Relaxed crystal structures

TlBaIO6 (P312), relaxed in HSE06:
{"group": "P312", "cell": {"a": 5.551, "c": 5.619}, "sites": [["Tl", "1a", 0, 0, 0], ["Ba", "1d", "1/3", "2/3", 0.5], ["I", "1e", "2/3", "1/3", 0], ["O", "6l", 0.3819, 0.0665, 0.806]]}

CuCd2BSe4 (I-4), relaxed in HSE06:
{"group": "I-4", "cell": {"a": 5.721, "c": 10.921}, "sites": [["Cu", "2a", 0, 0, 0], ["Cd", "2b", 0, 0, 0.5], ["Cd", "2c", 0, 0.5, 0.25], ["B", "2d", 0, 0.5, 0.75], ["Se", "8g", 0.19, 0.2795, 0.864]]}
